Relaxed structures from a DFT study of interstitial F at the threading mixed (a+c) dislocation in GaN (P63mc)

They can include metastable forms and reference structures, such as a clean host or a free molecule. Learned potentials proposed many of the starting structures, and made any amorphous part.

The defect in the dipole's cell (FGa336N336, net moment 1 μB), relaxed in r2SCAN:
673
Lattice="19.2073 -19.3712 2.4399 18.9034 19.3712 -3.2153 0 0 10.3674" pbc="T T T"
N 21.736 9.211 -1.768
N 17.026 11.96 -1.804
N 23.37 11.991 -1.781
N 20.218 11.972 -1.726
N 15.68 14.804 -1.696
N 18.83 14.753 -1.604
N 21.979 14.757 -1.609
Ga 28.052 7.449 -1.526
Ga 13.734 10.094 -1.485
Ga 15.321 7.259 -1.351
Ga 26.468 10.162 -1.377
N 20.667 17.536 -1.398
N 17.497 17.563 -1.387
Ga 26.62 4.723 -1.157
Ga 24.924 7.426 -1.214
Ga 16.936 10.09 -1.23
Ga 23.323 10.156 -1.174
Ga 15.42 12.914 -1.234
Ga 24.966 12.915 -1.177
Ga 18.566 7.335 -1.126
Ga 21.769 7.386 -1.086
Ga 20.146 10.123 -1.126
Ga 18.632 12.886 -1.079
Ga 21.815 12.903 -1.065
Ga 23.501 4.659 -0.962
Ga 20.332 4.61 -0.924
Ga 17.268 15.683 -0.93
Ga 20.43 15.671 -0.898
Ga 28.584 2.096 -0.844
Ga 22.272 1.875 -0.669
Ga 25.415 1.952 -0.744
Ga 19.118 18.45 -0.676
Ga 35.353 0.965 -0.605
Ga 32.209 1.234 -0.619
Ga 19.123 1.823 -0.644
Ga 27.229 -0.71 -0.432
N 32.572 4.77 -0.392
N 7.092 4.649 -0.271
Ga 29.092 -3.312 -0.096
Ga 12.849 0.539 -0.13
Ga 34.171 3.768 -0.122
N 10.366 4.58 -0.097
N 8.874 7.406 -0.05
Ga 9.89 0.845 0.038
Ga 3.588 0.923 0.069
Ga 6.747 0.917 0.051
N 10.544 10.215 0.131
N 29.557 4.801 0.239
Ga 16.776 -3.802 0.297
Ga 5.457 3.701 0.273
Ga 8.665 3.669 0.342
N 12.132 7.317 0.251
N 13.739 4.397 0.427
N 27.989 7.472 0.414
N 31.846 -4.599 0.534
Ga 7.22 6.478 0.46
N 13.765 10.121 0.49
Ga 11.936 3.575 0.571
N 15.349 7.257 0.621
N 26.421 10.185 0.567
N 12.207 -4.775 0.718
Ga 31.188 4.076 0.694
Ga 10.435 6.416 0.66
N 24.899 7.421 0.731
N 16.948 10.1 0.736
N 15.426 12.935 0.742
Ga 15.399 -6.594 0.818
N 26.593 4.696 0.784
N 18.579 7.32 0.836
N 20.139 10.129 0.831
N 23.297 10.167 0.776
N 24.917 12.948 0.771
N 10.655 -7.441 0.876
Ga 31.426 -6.378 0.925
N 17.127 4.494 0.927
Ga 29.614 6.605 0.863
N 21.768 7.375 0.867
Ga 12.094 9.194 0.913
N 18.616 12.908 0.881
N 21.782 12.928 0.888
N 20.356 4.579 1.035
N 23.512 4.632 0.988
Ga 13.685 6.281 1.046
Ga 28.032 9.273 1.049
N 17.228 15.72 1.033
N 33.516 -1.716 1.071
N 28.638 2.015 1.106
N 20.382 15.706 1.057
N 7.571 -7.389 1.235
Ga 13.847 -4.063 1.176
N 25.456 1.901 1.212
Ga 15.316 9.136 1.239
Ga 13.78 11.961 1.189
Ga 12.286 -6.587 1.325
N 9.242 -4.668 1.266
N 32.249 1.303 1.318
N 15.997 1.641 1.34
N 19.149 1.78 1.313
N 22.304 1.841 1.287
Ga 26.511 6.537 1.293
Ga 24.897 9.249 1.337
N 19.075 18.491 1.278
Ga 33.269 -3.637 1.369
N 30.286 -0.52 1.362
N 35.373 1.008 1.353
Ga 28.195 3.842 1.37
Ga 16.97 6.383 1.418
Ga 18.541 9.183 1.431
Ga 16.99 11.954 1.412
Ga 10.706 -9.243 1.488
N 6.192 -4.608 1.505
N 27.283 -0.786 1.508
Ga 20.202 6.444 1.549
Ga 23.379 6.484 1.507
Ga 21.74 9.221 1.464
Ga 20.199 11.966 1.501
Ga 23.369 11.989 1.453
Ga 15.598 14.766 1.512
N 11.206 -1.985 1.56
N 21.041 -0.96 1.62
N 24.182 -0.908 1.558
Ga 15.583 3.515 1.574
Ga 25.125 3.752 1.647
Ga 18.784 14.734 1.62
Ga 21.951 14.744 1.622
N 8.074 -1.847 1.69
N 14.753 -1.366 1.691
N 17.878 -1.055 1.699
Ga 18.802 3.649 1.732
Ga 21.989 3.702 1.744
Ga 9.182 -6.506 1.777
Ga 10.843 -3.824 1.847
N 29.234 -3.441 1.769
N 4.923 -1.829 1.777
Ga 35.163 -0.878 1.786
N 12.828 0.572 1.8
N 34.148 3.847 1.812
Ga 17.468 17.533 1.835
Ga 20.637 17.514 1.829
N 22.968 -3.706 1.884
N 26.117 -3.655 1.867
Ga 32.1 -0.637 1.87
Ga 27.116 1.078 1.924
N 19.839 -3.75 1.985
N 3.613 0.946 2.023
N 6.771 0.944 2.005
N 9.904 0.887 1.989
Ga 20.782 0.913 2.044
Ga 23.938 0.963 1.99
Ga 30.355 1.449 1.975
N 23.081 -14.723 2.13
N 24.805 -6.462 2.119
Ga 7.791 -3.706 2.141
Ga 17.652 0.831 2.085
Ga 33.854 1.99 2.127
N 19.909 -14.727 2.196
N 23.271 -9.23 2.241
N 21.612 -6.493 2.154
N 16.755 -3.885 2.233
Ga 28.964 -1.624 2.189
Ga 14.649 0.578 2.24
N 5.483 3.725 2.23
N 21.636 -11.985 2.264
N 24.837 -11.964 2.251
N 20.093 -9.256 2.342
N 26.495 -9.192 2.31
N 18.468 -6.545 2.349
N 28.066 -6.401 2.268
Ga 4.672 -3.689 2.273
Ga 22.671 -1.835 2.325
Ga 25.82 -1.772 2.274
N 8.696 3.706 2.305
N 16.788 -14.67 2.383
N 18.479 -11.979 2.424
Ga 19.525 -1.885 2.406
Ga 12.877 -1.398 2.399
Ga 9.717 -0.999 2.388
N 7.244 6.496 2.421
Ga 19.629 -18.452 2.549
Ga 16.376 -2.039 2.516
Ga 3.377 -0.92 2.512
Ga 6.541 -0.926 2.463
N 11.967 3.603 2.529
N 31.071 3.758 2.506
N 16.94 -9.266 2.604
Ga 21.451 -4.627 2.646
Ga 24.597 -4.583 2.59
Ga 27.85 -4.464 2.582
N 10.472 6.437 2.627
Ga 21.488 -15.683 2.733
N 15.341 -11.947 2.741
Ga 11.567 1.704 2.719
Ga 2.062 1.847 2.75
Ga 8.395 1.824 2.735
Ga 5.228 1.856 2.724
Ga 18.346 -15.683 2.844
Ga 23.231 -7.373 2.808
N 15.341 -6.566 2.756
Ga 18.368 -4.691 2.832
N 29.553 6.541 2.8
Ga 20.069 -12.924 2.938
Ga 23.232 -12.905 2.852
Ga 21.7 -10.157 2.924
Ga 24.881 -10.118 2.9
Ga 20.083 -7.418 2.925
Ga 26.444 -7.31 2.858
N 31.425 -6.398 2.886
Ga 32.68 4.674 2.854
N 12.127 9.203 2.886
Ga 28.094 -10.102 3.045
N 13.794 -9.246 2.999
N 13.727 -3.779 2.994
Ga 7.11 4.622 2.951
N 13.741 6.297 3.024
N 27.982 9.243 2.989
Ga 18.555 -10.172 3.105
Ga 10.367 4.538 3.115
Ga 16.944 -12.898 3.171
N 12.213 -11.9 3.184
Ga 16.967 -7.45 3.218
Ga 29.687 -7.273 3.189
N 26.456 6.492 3.236
Ga 8.859 7.391 3.166
N 15.333 9.16 3.207
N 13.747 12.061 3.152
N 12.223 -6.529 3.265
Ga 15.313 -4.729 3.314
N 33.271 -3.571 3.345
N 28.099 3.748 3.309
N 24.868 9.233 3.283
Ga 10.495 10.208 3.348
Ga 15.419 -10.153 3.435
N 10.649 -9.209 3.429
N 16.991 6.373 3.382
N 18.551 9.186 3.391
N 21.732 9.212 3.416
N 16.995 11.982 3.379
N 23.365 11.992 3.403
N 15.537 3.52 3.518
Ga 29.702 4.745 3.48
N 20.191 6.424 3.505
N 23.346 6.453 3.456
Ga 12.088 7.3 3.46
N 20.206 11.977 3.458
N 15.547 14.824 3.48
Ga 13.837 -12.813 3.581
Ga 31.74 -4.651 3.644
N 25.064 3.697 3.592
N 18.788 14.758 3.578
N 21.964 14.759 3.575
Ga 13.845 -7.452 3.659
N 9.12 -6.463 3.72
N 35.132 -0.835 3.743
N 18.765 3.62 3.69
N 21.942 3.66 3.697
Ga 13.765 4.416 3.658
Ga 28.052 7.449 3.658
Ga 13.702 10.144 3.697
N 10.745 -3.738 3.781
N 32.091 -0.617 3.811
Ga 15.312 7.277 3.831
Ga 26.467 10.162 3.807
N 20.658 17.536 3.785
N 17.478 17.568 3.794
Ga 12.276 -10.113 3.857
N 23.882 0.909 3.946
N 27.066 1.008 3.88
N 30.291 1.339 3.916
Ga 12.357 -4.73 3.965
N 17.606 0.789 4.034
N 20.732 0.864 3.997
Ga 26.622 4.72 4.026
Ga 24.923 7.425 3.97
Ga 16.925 10.103 3.954
Ga 23.321 10.156 4.01
Ga 15.388 12.927 3.969
Ga 24.963 12.915 4.007
Ga 10.721 -7.42 4.121
N 7.721 -3.656 4.086
N 28.936 -1.725 4.149
N 33.848 2.068 4.078
Ga 17.085 4.548 4.139
Ga 18.563 7.341 4.057
Ga 21.769 7.386 4.097
Ga 20.141 10.126 4.058
Ga 18.618 12.889 4.108
Ga 21.809 12.904 4.12
N 4.615 -3.648 4.224
N 25.782 -1.833 4.229
N 14.611 0.549 4.172
Ga 23.505 4.654 4.221
N 22.624 -1.888 4.278
Ga 33.491 -1.749 4.28
N 12.822 -1.324 4.334
N 9.657 -0.946 4.347
Ga 28.593 2.089 4.342
Ga 20.333 4.611 4.259
Ga 17.231 15.695 4.254
Ga 20.412 15.672 4.285
N 19.475 -1.941 4.36
N 6.482 -0.878 4.419
Ga 25.432 1.932 4.435
N 19.651 -18.424 4.504
Ga 7.596 -7.388 4.476
Ga 9.271 -4.693 4.511
N 24.577 -4.626 4.545
N 16.374 -2.119 4.465
N 3.324 -0.878 4.465
Ga 19.125 1.824 4.539
Ga 22.28 1.871 4.514
Ga 19.112 18.451 4.508
N 21.403 -4.671 4.596
N 27.834 -4.558 4.557
Ga 30.301 -0.526 4.622
Ga 35.35 0.96 4.574
Ga 32.206 1.23 4.553
Ga 15.977 1.716 4.563
N 21.507 -15.661 4.686
Ga 6.182 -4.623 4.743
Ga 27.301 -0.778 4.725
N 11.504 1.79 4.677
N 2.014 1.888 4.703
N 5.184 1.897 4.679
N 8.356 1.873 4.691
N 18.352 -15.653 4.794
N 23.242 -12.889 4.807
N 23.207 -7.392 4.764
N 26.442 -7.337 4.826
N 18.29 -4.75 4.775
Ga 11.154 -2.073 4.794
Ga 21.025 -0.922 4.847
Ga 24.175 -0.877 4.788
N 32.579 4.777 4.79
N 20.062 -12.909 4.888
N 21.684 -10.156 4.875
N 24.887 -10.118 4.859
N 20.035 -7.439 4.873
Ga 8.042 -1.881 4.917
Ga 14.726 -1.285 4.929
Ga 17.862 -0.995 4.922
N 7.093 4.651 4.913
N 18.519 -10.173 5.05
N 28.121 -10.102 5.013
Ga 4.893 -1.851 5.006
N 16.916 -12.875 5.112
Ga 22.963 -3.674 5.109
Ga 26.148 -3.625 5.071
Ga 29.364 -3.482 5.106
Ga 12.849 0.539 5.054
Ga 34.172 3.767 5.061
N 10.366 4.581 5.086
N 8.877 7.411 5.135
N 16.897 -7.481 5.16
N 29.724 -7.279 5.165
Ga 19.833 -3.711 5.218
Ga 9.89 0.845 5.221
Ga 6.746 0.917 5.235
Ga 18.106 -17.517 5.26
Ga 24.787 -6.428 5.346
N 15.193 -4.821 5.25
Ga 3.587 0.923 5.252
N 10.551 10.233 5.323
Ga 19.961 -14.762 5.43
Ga 23.116 -14.749 5.359
N 15.363 -10.17 5.376
Ga 21.612 -6.465 5.386
N 31.242 -4.38 5.449
N 29.556 4.81 5.419
N 12.132 7.321 5.434
N 13.772 -12.853 5.52
Ga 21.666 -11.994 5.497
Ga 24.846 -11.971 5.477
Ga 23.276 -9.216 5.47
Ga 26.478 -9.181 5.528
Ga 28.017 -6.359 5.478
Ga 16.78 -3.802 5.48
Ga 5.457 3.702 5.456
Ga 8.665 3.67 5.526
Ga 16.862 -14.722 5.623
Ga 20.12 -9.245 5.578
N 13.769 -7.487 5.598
Ga 18.49 -6.516 5.589
N 13.738 4.399 5.61
Ga 7.222 6.48 5.644
N 27.989 7.476 5.597
Ga 18.531 -11.997 5.663
N 13.765 10.132 5.663
N 12.213 -10.142 5.795
Ga 16.988 -9.276 5.846
Ga 11.936 3.575 5.754
Ga 10.436 6.418 5.843
N 15.348 7.26 5.801
N 26.421 10.186 5.75
N 12.207 -4.775 5.902
Ga 31.191 4.094 5.868
N 24.898 7.423 5.915
N 16.948 10.103 5.918
N 15.439 12.946 5.934
Ga 15.408 -11.982 5.982
Ga 15.4 -6.593 6.002
Ga 31.288 -6.289 6.048
N 26.59 4.703 5.966
Ga 29.615 6.611 6.046
N 18.578 7.321 6.018
N 21.766 7.377 6.05
N 20.139 10.129 6.014
N 23.297 10.167 5.959
N 24.918 12.948 5.955
N 10.654 -7.44 6.059
N 17.125 4.495 6.109
Ga 12.1 9.198 6.097
N 18.621 12.909 6.066
N 21.784 12.928 6.072
Ga 13.852 -9.277 6.242
N 33.491 -1.664 6.242
N 20.354 4.58 6.218
N 23.507 4.637 6.17
Ga 13.685 6.282 6.23
Ga 28.032 9.276 6.233
N 17.253 15.729 6.205
N 20.39 15.708 6.237
N 28.637 2.029 6.291
Ga 12.283 -11.939 6.427
N 7.569 -7.388 6.418
Ga 13.848 -4.063 6.359
N 25.442 1.917 6.388
Ga 15.317 9.138 6.419
Ga 13.782 11.97 6.36
Ga 12.286 -6.587 6.509
N 9.24 -4.668 6.45
N 35.37 1.016 6.534
N 32.243 1.314 6.496
N 15.996 1.642 6.523
N 19.147 1.781 6.496
N 22.3 1.843 6.469
Ga 26.51 6.541 6.477
Ga 24.897 9.251 6.521
N 19.078 18.493 6.461
Ga 33.24 -3.525 6.598
N 30.274 -0.516 6.551
Ga 28.195 3.857 6.551
Ga 16.969 6.384 6.601
Ga 18.542 9.183 6.615
Ga 21.74 9.222 6.647
Ga 16.997 11.954 6.6
Ga 23.371 11.989 6.637
Ga 10.705 -9.243 6.672
N 6.186 -4.608 6.689
N 11.205 -1.986 6.743
N 24.171 -0.903 6.74
N 27.236 -0.742 6.663
Ga 20.201 6.445 6.732
Ga 23.377 6.487 6.69
Ga 20.202 11.966 6.686
Ga 15.639 14.778 6.714
N 21.037 -0.959 6.802
Ga 15.584 3.514 6.758
Ga 25.119 3.764 6.828
Ga 18.798 14.736 6.805
Ga 21.957 14.744 6.806
N 28.831 -3.303 6.9
N 8.072 -1.848 6.873
N 14.752 -1.365 6.874
N 17.877 -1.055 6.882
Ga 18.801 3.65 6.915
Ga 21.986 3.704 6.927
Ga 9.181 -6.506 6.961
Ga 10.842 -3.824 7.03
N 26.088 -3.651 7.031
N 4.918 -1.83 6.96
Ga 35.162 -0.858 6.98
N 12.828 0.571 6.983
N 34.147 3.849 6.995
Ga 17.474 17.536 7.022
Ga 20.64 17.515 7.013
N 22.959 -3.704 7.063
Ga 32.082 -0.601 7.077
Ga 27.092 1.115 7.096
N 18.059 -17.468 7.214
N 19.837 -3.749 7.167
N 3.611 0.945 7.207
N 6.77 0.944 7.189
N 9.903 0.886 7.172
Ga 20.779 0.915 7.227
Ga 23.932 0.969 7.173
Ga 30.363 1.506 7.167
N 23.081 -14.723 7.313
N 21.613 -6.493 7.338
N 24.807 -6.461 7.307
Ga 7.788 -3.707 7.324
Ga 17.651 0.832 7.268
Ga 33.853 1.995 7.311
N 19.909 -14.728 7.379
N 21.636 -11.985 7.448
N 24.838 -11.964 7.435
N 23.272 -9.23 7.425
N 16.755 -3.884 7.416
Ga 28.874 -1.479 7.388
Ga 14.649 0.578 7.424
N 5.483 3.725 7.414
N 20.094 -9.256 7.525
N 26.498 -9.194 7.491
N 18.468 -6.545 7.532
N 28.068 -6.391 7.453
Ga 4.665 -3.689 7.457
Ga 22.662 -1.833 7.507
Ga 25.799 -1.763 7.451
N 8.695 3.705 7.488
N 16.788 -14.671 7.566
N 18.48 -11.979 7.608
Ga 19.522 -1.884 7.59
Ga 12.877 -1.399 7.582
Ga 9.716 -1 7.572
Ga 6.539 -0.926 7.647
N 7.246 6.498 7.604
Ga 19.627 -18.453 7.732
Ga 16.375 -2.039 7.699
Ga 3.373 -0.92 7.695
N 11.967 3.601 7.712
N 31.065 3.754 7.678
N 16.941 -9.265 7.788
Ga 21.444 -4.627 7.83
Ga 24.569 -4.584 7.771
Ga 27.708 -4.519 7.834
N 10.472 6.434 7.81
Ga 21.488 -15.684 7.917
N 15.344 -11.944 7.924
N 15.342 -6.565 7.94
Ga 11.567 1.703 7.903
Ga 2.061 1.847 7.934
Ga 8.394 1.823 7.918
Ga 5.227 1.856 7.908
Ga 18.345 -15.685 8.027
Ga 23.233 -12.905 8.036
Ga 23.231 -7.375 7.993
Ga 26.447 -7.322 8.047
N 31.463 -6.318 8.03
Ga 18.367 -4.691 8.015
Ga 32.676 4.669 8.039
N 29.554 6.54 7.984
Ga 20.069 -12.925 8.122
Ga 21.7 -10.157 8.108
Ga 24.882 -10.119 8.085
Ga 20.083 -7.418 8.109
Ga 7.111 4.623 8.134
N 12.135 9.19 8.069
Ga 28.101 -10.093 8.232
N 13.796 -9.245 8.182
N 13.727 -3.778 8.176
N 13.743 6.29 8.208
N 27.983 9.244 8.173
Ga 18.555 -10.172 8.289
Ga 10.367 4.536 8.298
Ga 8.862 7.393 8.349
N 13.824 11.954 8.331
Ga 16.944 -12.898 8.354
N 12.215 -11.897 8.368
Ga 16.968 -7.449 8.401
Ga 29.738 -7.239 8.381
N 12.224 -6.528 8.448
N 26.456 6.495 8.42
N 15.357 9.125 8.389
Ga 15.313 -4.728 8.498
N 33.326 -3.542 8.524
N 28.098 3.756 8.49
N 24.87 9.233 8.466
Ga 10.51 10.214 8.523
Ga 15.42 -10.152 8.619
N 10.649 -9.208 8.613
N 16.999 6.361 8.566
N 23.346 6.456 8.639
Ga 12.087 7.293 8.643
N 18.561 9.177 8.575
N 15.537 3.517 8.702
Ga 29.703 4.746 8.668
N 20.194 6.421 8.688
Ga 13.841 -12.808 8.765
Ga 13.846 -7.451 8.842
F 30.331 -3.651 8.789
N 25.058 3.709 8.774
Ga 13.765 4.411 8.842
N 9.12 -6.463 8.904
N 35.137 -0.827 8.931
N 18.766 3.617 8.873
N 21.94 3.662 8.881
Ga 12.277 -10.111 9.04
N 10.745 -3.738 8.965
N 32.085 -0.612 9.01
Ga 12.358 -4.73 9.148
Ga 31.867 -4.664 9.052
N 23.872 0.917 9.128
N 27.035 1.047 9.055
N 30.293 1.36 9.103
N 17.604 0.788 9.218
N 20.727 0.864 9.18
Ga 10.722 -7.419 9.305
N 7.723 -3.656 9.269
N 28.825 -1.582 9.324
N 33.849 2.069 9.261
Ga 17.088 4.543 9.324
N 4.618 -3.648 9.406
N 25.751 -1.818 9.409
N 14.61 0.548 9.356
N 19.468 -1.941 9.543
N 22.607 -1.887 9.46
Ga 33.495 -1.742 9.484
N 12.822 -1.324 9.517
N 9.657 -0.946 9.531
N 16.371 -2.12 9.648
N 3.326 -0.878 9.649
N 6.483 -0.878 9.602
N 19.648 -18.424 9.687
Ga 7.597 -7.387 9.66
Ga 9.272 -4.693 9.695
N 24.538 -4.627 9.726
Ga 15.976 1.715 9.747
N 21.388 -4.674 9.779
N 27.716 -4.547 9.763
Ga 30.284 -0.505 9.81
N 21.506 -15.661 9.87
N 23.207 -7.394 9.948
Ga 6.184 -4.623 9.926
N 11.504 1.79 9.86
N 2.015 1.888 9.887
N 5.184 1.897 9.862
N 8.356 1.873 9.875
N 18.351 -15.651 9.977
N 23.243 -12.889 9.991
N 24.889 -10.117 10.043
N 26.452 -7.336 10.011
N 18.285 -4.752 9.959
Ga 11.153 -2.073 9.978
Ga 21.015 -0.921 10.032
Ga 24.15 -0.869 9.973
N 20.062 -12.909 10.071
N 21.685 -10.157 10.058
N 20.034 -7.441 10.056
Ga 8.043 -1.881 10.101
Ga 14.725 -1.285 10.113
Ga 17.858 -0.995 10.106
N 18.519 -10.173 10.233
N 28.128 -10.096 10.198
Ga 4.894 -1.851 10.189
N 16.915 -12.875 10.296
N 16.896 -7.483 10.344
Ga 22.939 -3.672 10.299
Ga 26.069 -3.609 10.286
Ga 18.107 -17.513 10.445
N 29.773 -7.251 10.351
N 15.191 -4.822 10.434
Ga 19.824 -3.712 10.403
Ga 23.116 -14.749 10.543
Ga 24.788 -6.429 10.528
Ga 19.961 -14.761 10.614
N 15.362 -10.172 10.56
Ga 21.61 -6.466 10.569
N 13.77 -12.857 10.705
Ga 21.666 -11.994 10.681
Ga 24.847 -11.971 10.661
Ga 23.277 -9.217 10.655
Ga 26.482 -9.179 10.716
Ga 28.034 -6.355 10.674
Ga 16.861 -14.721 10.807
Ga 18.53 -11.997 10.847
Ga 20.12 -9.246 10.762
N 13.769 -7.488 10.782
Ga 18.489 -6.517 10.773
N 12.213 -10.143 10.979
Ga 16.988 -9.277 11.03
Ga 15.407 -11.984 11.166
Ga 13.852 -9.277 11.426
Ga 12.283 -11.939 11.611
N 18.061 -17.465 12.398
